Relaxed structures from a DFT study of Si on In's site at the P core of the 30° Shockley partial in InP (F-43m)

They can include metastable forms and reference structures, such as a clean host or a free molecule. Learned potentials proposed many of the starting structures, and made any amorphous part.

The defect in the dipole's cell (In287P288Si, net moment 1 μB), relaxed in r2SCAN:
576
Lattice="22.3452 -20.4671 0.9988 21.172 20.4671 -0.9253 0 0 16.707" pbc="T T T"
P 13.012 9.774 -0.405
In 27.554 7.226 -0.254
P 27.522 9.783 -0.252
In 15.437 10.624 -0.273
In 29.917 10.663 -0.337
P 17.869 6.323 -0.225
P 25.146 6.377 -0.194
In 20.293 7.196 -0.19
P 20.277 9.757 -0.204
In 22.693 10.621 -0.199
P 15.47 13.186 -0.246
P 22.705 13.18 -0.157
In 17.894 14.04 -0.168
In 25.114 14.043 -0.191
In 17.963 3.763 -0.144
In 25.223 3.823 -0.135
P 17.97 16.597 -0.073
P 25.158 16.599 -0.104
Si 15.745 0.413 0.011
In 22.946 0.418 0.018
In 20.395 17.468 -0.049
P 13.631 -0.374 0.056
In 27.996 -2.98 0.233
In 13.55 -2.982 0.275
P 30.529 -7.23 0.39
P 32.976 -3.746 0.368
In 11.19 -6.505 0.486
In 32.951 -6.326 0.483
P 11.223 -3.985 0.496
P 8.755 -7.261 0.628
In 6.38 -2.974 0.756
In 35.418 -2.931 0.851
P 6.498 -0.42 0.927
In 4.143 0.451 1.007
P 42.964 -0.44 1.107
In 40.57 0.424 1.172
P 35.618 -0.398 1.284
P 4.42 2.999 1.254
In 6.872 3.816 1.321
P 6.926 6.381 1.425
In 35.926 3.883 1.521
P 35.969 6.435 1.56
In 9.36 7.202 1.611
P 9.959 -0.624 1.747
P 11.881 2.914 1.709
P 33.521 3.124 1.691
P 14.26 6.321 1.742
In 31.147 7.289 1.704
P 31.131 9.836 1.733
In 11.798 10.663 1.663
In 14.296 3.755 1.847
P 28.763 6.386 1.829
P 16.655 9.769 1.822
In 26.314 10.63 1.842
P 16.81 -0.333 1.943
In 28.827 3.826 1.889
P 21.523 6.376 1.905
In 16.668 7.211 1.851
In 23.937 7.225 1.893
P 23.905 9.779 1.886
In 19.074 10.625 1.881
P 19.095 13.184 1.922
P 26.311 13.184 1.883
In 21.511 14.044 1.939
P 31.259 -0.457 1.977
P 19.192 2.983 1.968
P 26.426 2.969 1.958
In 21.609 3.826 1.971
P 21.574 16.602 2.034
In 23.988 17.473 2.005
P 24.167 -0.442 2.105
In 12.227 0.402 2.119
In 19.292 0.441 2.066
In 26.571 0.415 2.07
In 17.056 -2.948 2.234
P 19.532 -17.483 2.301
In 21.94 -16.618 2.255
P 22.006 -14.058 2.338
In 24.423 -13.211 2.344
In 21.995 -6.393 2.336
P 21.927 -3.837 2.259
In 24.342 -2.994 2.266
In 33.505 0.656 2.334
In 17.199 -13.193 2.399
P 17.201 -10.636 2.424
P 24.444 -10.65 2.373
In 19.607 -9.79 2.376
In 26.866 -9.808 2.417
P 19.581 -7.23 2.355
P 26.855 -7.248 2.384
In 14.745 -6.396 2.439
P 14.687 -3.831 2.39
P 29.23 -3.84 2.355
In 31.652 -2.955 2.393
In 29.278 -6.397 2.459
In 9.963 -3.05 2.523
P 31.729 -10.688 2.559
In 12.374 -9.812 2.563
P 12.355 -7.261 2.604
P 34.166 -7.227 2.6
In 7.538 -6.424 2.725
In 36.6 -6.403 2.829
P 7.568 -3.88 2.799
P 36.66 -3.844 2.922
In 39.108 -3.011 3.021
In 7.913 0.395 2.961
P 2.99 -0.434 3.1
P 39.371 -0.461 3.242
In 0.6 0.436 3.161
In 36.979 0.37 3.354
P 8.125 2.938 3.41
P 37.099 2.956 3.573
In 10.574 3.724 3.739
P 10.588 6.307 3.722
In 34.774 7.268 3.664
In 32.38 3.985 3.807
P 32.344 6.514 3.796
In 13.011 7.182 3.816
P 13.014 9.761 3.763
In 29.925 10.656 3.835
In 27.556 7.235 3.918
P 27.523 9.79 3.921
In 15.433 10.628 3.9
P 15.459 13.192 3.929
P 15.534 2.979 3.979
P 30.034 2.965 3.964
In 17.959 3.828 4.039
In 25.218 3.82 4.039
P 17.892 6.378 3.955
P 25.149 6.376 3.979
In 20.312 7.226 3.99
P 20.289 9.781 3.972
In 22.704 10.635 3.978
P 22.716 13.192 4.018
In 17.884 14.039 4.012
In 25.126 14.053 3.984
In 30.119 0.385 4.105
P 22.813 2.97 4.066
P 17.948 16.597 4.116
P 25.186 16.612 4.072
In 20.37 17.466 4.13
P 27.725 -0.453 4.195
P 20.519 -0.43 4.157
In 15.634 0.44 4.174
In 22.934 0.417 4.164
P 23.134 -17.471 4.342
In 25.558 -16.614 4.345
P 18.287 -3.794 4.331
In 20.702 -2.981 4.328
P 13.231 -0.438 4.337
In 18.318 -16.63 4.398
P 25.631 -14.054 4.437
In 20.796 -13.206 4.432
P 23.205 -7.24 4.434
In 18.362 -6.364 4.428
P 25.56 -3.846 4.375
In 27.981 -2.995 4.418
P 18.389 -14.065 4.474
In 28.057 -13.212 4.502
P 20.811 -10.643 4.463
P 28.091 -10.647 4.518
In 15.999 -9.796 4.522
In 23.226 -9.8 4.457
P 15.971 -7.241 4.508
In 25.626 -6.402 4.461
P 32.99 -3.734 4.543
In 13.465 -2.988 4.475
P 13.601 -10.654 4.618
In 30.519 -9.798 4.627
P 30.533 -7.224 4.567
In 11.119 -6.373 4.679
In 32.955 -6.318 4.658
P 11.065 -3.793 4.703
P 8.734 -7.261 4.802
In 6.428 -2.997 4.923
In 35.458 -2.973 5.022
P 6.673 -0.439 5.069
In 33.589 0.65 5.133
In 4.256 0.431 5.168
P 42.89 -0.44 5.294
In 40.498 0.427 5.374
P 4.438 2.988 5.425
P 35.837 -0.474 5.487
In 6.878 3.825 5.48
P 6.932 6.387 5.593
In 35.953 3.891 5.678
P 35.978 6.44 5.739
In 9.366 7.205 5.78
In 11.801 10.661 5.832
P 11.835 2.886 5.913
P 33.564 3.101 5.864
P 14.233 6.354 5.944
In 31.139 7.292 5.904
P 31.127 9.835 5.916
In 14.262 3.792 6.04
In 28.814 3.827 6.031
P 28.755 6.386 6.001
In 16.657 7.218 6.029
P 16.651 9.776 5.998
In 26.313 10.622 6.019
P 19.194 2.979 6.13
P 26.415 2.967 6.131
In 21.605 3.827 6.146
P 21.53 6.378 6.081
In 23.943 7.223 6.068
P 23.904 9.777 6.062
In 19.073 10.627 6.058
P 19.096 13.184 6.095
P 26.3 13.174 6.064
In 21.511 14.045 6.112
P 16.96 -0.429 6.225
P 31.462 -0.386 6.182
P 21.572 16.603 6.201
In 23.981 17.479 6.169
P 24.119 -0.443 6.28
In 19.354 0.429 6.253
In 26.518 0.413 6.262
In 21.923 -16.612 6.434
P 21.908 -3.83 6.433
In 17.093 -2.981 6.436
In 24.325 -2.992 6.443
P 19.514 -17.479 6.479
P 21.999 -14.051 6.517
In 24.415 -13.198 6.522
P 19.568 -7.215 6.525
In 21.985 -6.387 6.513
P 14.712 -3.864 6.521
P 29.254 -3.815 6.53
In 12.085 0.397 6.526
In 17.207 -13.189 6.574
P 17.202 -10.633 6.606
P 24.444 -10.638 6.55
In 19.604 -9.777 6.55
In 26.868 -9.797 6.598
P 26.863 -7.234 6.562
In 14.755 -6.419 6.599
In 29.289 -6.379 6.635
In 31.681 -2.911 6.57
P 31.731 -10.687 6.733
In 12.376 -9.837 6.705
P 12.364 -7.292 6.702
P 34.165 -7.23 6.774
In 7.529 -6.452 6.911
In 9.924 -3.106 6.914
In 36.598 -6.407 7.017
P 7.526 -3.908 7.011
P 36.649 -3.849 7.129
In 39.088 -2.995 7.21
P 2.983 -0.426 7.221
In 0.594 0.439 7.296
In 7.661 0.441 7.265
P 39.313 -0.442 7.464
In 36.92 0.45 7.607
P 8.085 2.963 7.594
P 9.924 -0.631 7.735
P 37.099 3.007 7.764
In 34.762 7.269 7.842
In 10.554 3.742 7.933
P 10.576 6.321 7.903
P 13.009 9.785 7.948
In 32.363 3.896 7.956
P 32.351 6.451 7.964
In 12.995 7.214 8.009
In 29.91 10.639 8.017
P 15.56 2.973 8.141
P 29.995 2.995 8.13
P 17.898 6.39 8.127
In 27.552 7.217 8.1
P 20.288 9.785 8.149
P 27.514 9.773 8.101
In 15.437 10.631 8.08
P 15.469 13.191 8.107
In 30.162 0.447 8.21
P 22.813 2.969 8.244
In 17.969 3.842 8.198
In 25.22 3.82 8.219
P 25.144 6.373 8.159
In 20.317 7.232 8.163
In 22.702 10.631 8.155
P 22.702 13.186 8.196
In 17.893 14.042 8.186
In 25.109 14.038 8.162
P 25.131 16.592 8.249
P 27.76 -0.435 8.341
P 17.965 16.599 8.282
In 20.389 17.47 8.307
P 13.521 -0.492 8.442
P 20.528 -0.429 8.378
In 15.852 0.438 8.362
In 22.934 0.415 8.369
P 23.133 -17.47 8.509
In 25.557 -16.61 8.509
P 18.288 -3.822 8.545
P 25.561 -3.833 8.548
In 20.696 -2.981 8.515
In 18.33 -16.617 8.585
P 25.631 -14.052 8.606
In 20.796 -13.192 8.612
P 20.809 -10.628 8.64
In 23.226 -9.79 8.636
P 23.204 -7.23 8.609
In 18.358 -6.382 8.621
In 25.626 -6.391 8.636
In 13.542 -3.046 8.629
In 27.986 -2.979 8.586
P 18.392 -14.054 8.655
In 28.06 -13.217 8.675
P 28.092 -10.651 8.694
In 15.984 -9.802 8.701
P 15.958 -7.245 8.69
P 30.53 -7.228 8.743
P 32.977 -3.748 8.722
P 13.578 -10.643 8.799
In 30.52 -9.801 8.802
In 11.176 -6.575 8.836
In 32.954 -6.33 8.837
P 11.225 -4.059 8.841
P 8.738 -7.287 8.98
In 6.349 -3.007 9.106
In 35.419 -2.931 9.205
P 6.394 -0.445 9.269
In 4.06 0.469 9.368
P 42.952 -0.439 9.471
In 40.561 0.425 9.531
P 35.62 -0.398 9.638
P 4.407 3.006 9.608
In 6.861 3.832 9.674
P 6.923 6.39 9.781
In 35.927 3.883 9.876
P 35.969 6.435 9.917
P 9.981 -0.641 9.983
P 33.521 3.123 10.045
In 9.36 7.209 9.966
In 11.801 10.662 10.024
P 11.895 2.922 10.058
P 14.25 6.38 10.117
In 31.145 7.282 10.059
P 31.129 9.827 10.089
In 14.3 3.826 10.191
In 28.824 3.822 10.243
P 28.76 6.382 10.184
In 16.672 7.232 10.204
In 23.942 7.227 10.248
P 16.658 9.787 10.179
P 23.907 9.781 10.24
In 19.078 10.636 10.237
In 26.316 10.629 10.196
P 26.31 13.184 10.235
P 31.258 -0.458 10.328
P 19.189 2.98 10.302
P 26.422 2.967 10.312
In 21.601 3.828 10.319
P 21.529 6.381 10.257
P 19.096 13.192 10.278
In 21.512 14.047 10.296
In 12.255 0.408 10.443
In 26.554 0.413 10.427
P 21.571 16.604 10.391
In 23.983 17.473 10.366
P 16.954 -0.421 10.54
P 24.144 -0.438 10.471
In 19.349 0.432 10.474
In 21.933 -16.613 10.61
P 21.911 -3.826 10.618
In 17.097 -2.975 10.641
In 24.33 -2.989 10.623
P 19.527 -17.481 10.656
P 22.002 -14.052 10.691
In 24.419 -13.206 10.699
P 24.442 -10.645 10.725
In 19.602 -9.775 10.734
P 19.568 -7.211 10.72
P 26.852 -7.244 10.735
In 21.986 -6.384 10.693
P 14.716 -3.862 10.735
P 29.227 -3.839 10.706
In 31.651 -2.956 10.745
In 33.505 0.655 10.685
In 17.199 -13.192 10.754
P 17.2 -10.635 10.782
In 26.864 -9.804 10.772
In 14.752 -6.417 10.788
In 29.277 -6.396 10.811
In 9.967 -3.107 10.825
P 31.729 -10.684 10.913
In 12.376 -9.834 10.917
P 12.362 -7.287 10.953
P 34.168 -7.228 10.957
In 7.538 -6.434 11.078
P 7.564 -3.884 11.142
In 36.601 -6.403 11.186
In 7.835 0.42 11.193
P 36.661 -3.844 11.277
In 39.108 -3.01 11.379
P 2.973 -0.435 11.475
In 0.586 0.438 11.528
P 39.37 -0.461 11.603
In 36.979 0.37 11.711
P 8.142 2.929 11.742
P 37.098 2.956 11.929
In 34.774 7.269 12.022
In 10.596 3.736 12.084
P 10.587 6.315 12.076
P 13.014 9.766 12.134
In 32.379 3.984 12.161
P 32.344 6.513 12.152
In 13.011 7.187 12.201
In 29.925 10.658 12.189
P 15.546 2.976 12.318
P 30.034 2.965 12.318
P 17.896 6.382 12.304
P 25.149 6.377 12.336
In 20.316 7.229 12.339
In 27.555 7.236 12.274
P 20.292 9.784 12.326
P 27.524 9.791 12.277
In 15.435 10.63 12.261
In 22.707 10.638 12.332
P 15.46 13.194 12.287
In 25.134 14.056 12.34
P 22.809 2.97 12.417
In 17.965 3.832 12.37
In 25.216 3.821 12.392
P 22.722 13.196 12.373
In 17.885 14.04 12.37
P 25.201 16.616 12.423
P 27.724 -0.453 12.546
In 30.118 0.385 12.457
P 17.95 16.597 12.473
In 20.373 17.466 12.49
P 13.284 -0.454 12.629
P 20.52 -0.428 12.59
In 15.671 0.442 12.597
In 22.935 0.419 12.555
P 23.13 -17.469 12.695
In 25.553 -16.611 12.704
P 25.558 -3.845 12.727
In 20.705 -2.98 12.703
In 18.317 -16.629 12.755
P 18.388 -14.064 12.83
P 25.628 -14.052 12.791
In 20.794 -13.204 12.787
P 20.809 -10.641 12.815
In 23.225 -9.798 12.811
P 23.204 -7.239 12.785
In 18.359 -6.36 12.814
In 25.625 -6.401 12.814
P 18.287 -3.788 12.759
In 13.475 -3.005 12.791
In 27.98 -2.995 12.77
In 28.055 -13.21 12.861
P 28.091 -10.646 12.871
In 15.999 -9.796 12.881
P 15.97 -7.241 12.87
P 30.532 -7.223 12.919
P 32.989 -3.734 12.895
P 13.6 -10.654 12.981
In 30.519 -9.797 12.982
In 11.122 -6.378 13.012
In 32.955 -6.318 13.013
P 11.073 -3.799 13.014
P 8.735 -7.257 13.157
In 6.446 -2.992 13.278
In 35.457 -2.973 13.376
P 6.742 -0.434 13.382
In 4.303 0.426 13.508
In 33.589 0.649 13.485
P 42.891 -0.442 13.662
In 40.5 0.427 13.735
P 35.835 -0.475 13.842
P 4.45 2.984 13.773
In 6.893 3.808 13.832
P 6.935 6.375 13.942
In 35.952 3.892 14.034
P 35.977 6.442 14.097
In 9.364 7.204 14.138
P 33.564 3.1 14.218
In 11.798 10.665 14.195
P 11.853 2.905 14.25
P 14.252 6.313 14.32
In 31.14 7.3 14.258
P 31.128 9.843 14.271
In 14.279 3.737 14.386
In 28.815 3.831 14.385
P 21.525 6.374 14.434
P 28.757 6.391 14.356
In 16.662 7.206 14.384
In 23.939 7.224 14.424
P 16.654 9.766 14.356
P 23.906 9.778 14.417
In 19.075 10.623 14.413
In 26.316 10.629 14.375
P 26.311 13.183 14.419
P 31.463 -0.386 14.533
P 19.19 2.979 14.475
P 26.417 2.969 14.484
In 21.608 3.824 14.498
P 19.101 13.181 14.451
In 21.516 14.045 14.467
In 24 17.48 14.525
P 24.14 -0.447 14.649
In 26.533 0.415 14.621
P 21.586 16.603 14.555
In 12.077 0.389 14.733
In 19.314 0.442 14.671
P 19.515 -17.48 14.833
In 21.925 -16.615 14.79
P 21.922 -3.838 14.795
In 17.06 -2.958 14.848
In 24.337 -2.996 14.802
P 16.836 -0.349 14.838
P 22 -14.054 14.869
In 17.206 -13.188 14.931
In 24.416 -13.2 14.878
P 24.445 -10.641 14.902
In 19.607 -9.786 14.909
P 19.576 -7.226 14.891
P 26.865 -7.237 14.913
In 21.992 -6.395 14.872
P 14.69 -3.849 14.876
P 29.256 -3.817 14.881
In 31.681 -2.91 14.922
P 17.201 -10.632 14.965
In 26.869 -9.798 14.951
In 14.748 -6.409 14.955
In 29.29 -6.379 14.988
P 31.73 -10.688 15.088
In 12.373 -9.818 15.062
P 12.355 -7.269 15.058
P 34.164 -7.227 15.131
In 9.954 -3.051 15.218
In 7.54 -6.429 15.269
In 36.597 -6.406 15.374
P 7.559 -3.885 15.363
P 36.648 -3.849 15.483
In 39.088 -2.996 15.566
P 3.029 -0.426 15.569
In 0.631 0.435 15.649
In 7.789 0.416 15.595
P 39.31 -0.444 15.821
P 8.104 2.957 15.943
P 10.073 -0.614 15.977
In 36.918 0.45 15.962
P 37.1 3.006 16.118
In 34.761 7.279 16.196
In 10.563 3.735 16.277
In 32.365 3.901 16.309
P 10.58 6.317 16.255
P 32.352 6.455 16.317
In 12.999 7.2 16.363
P 15.573 2.718 16.526
P 29.997 2.998 16.483
In 30.173 0.45 16.563
P 22.814 2.969 16.598
P 20.539 -0.439 16.738
P 27.776 -0.436 16.695
P 23.145 -17.473 16.861
In 18.33 -16.619 16.939
In 25.57 -16.619 16.864
P 18.298 -3.829 16.904
P 25.575 -3.839 16.902
In 20.709 -2.992 16.872
P 18.393 -14.057 17.009
P 25.635 -14.058 16.958
In 20.799 -13.202 16.966
In 28.065 -13.226 17.027
P 28.092 -10.658 17.045
P 20.815 -10.64 16.993
In 23.231 -9.798 16.99
P 15.95 -7.232 17.048
P 23.214 -7.239 16.963
In 18.357 -6.394 16.979
In 25.634 -6.396 16.989
In 15.982 -9.793 17.057
P 13.574 -10.63 17.154
In 30.518 -9.803 17.157
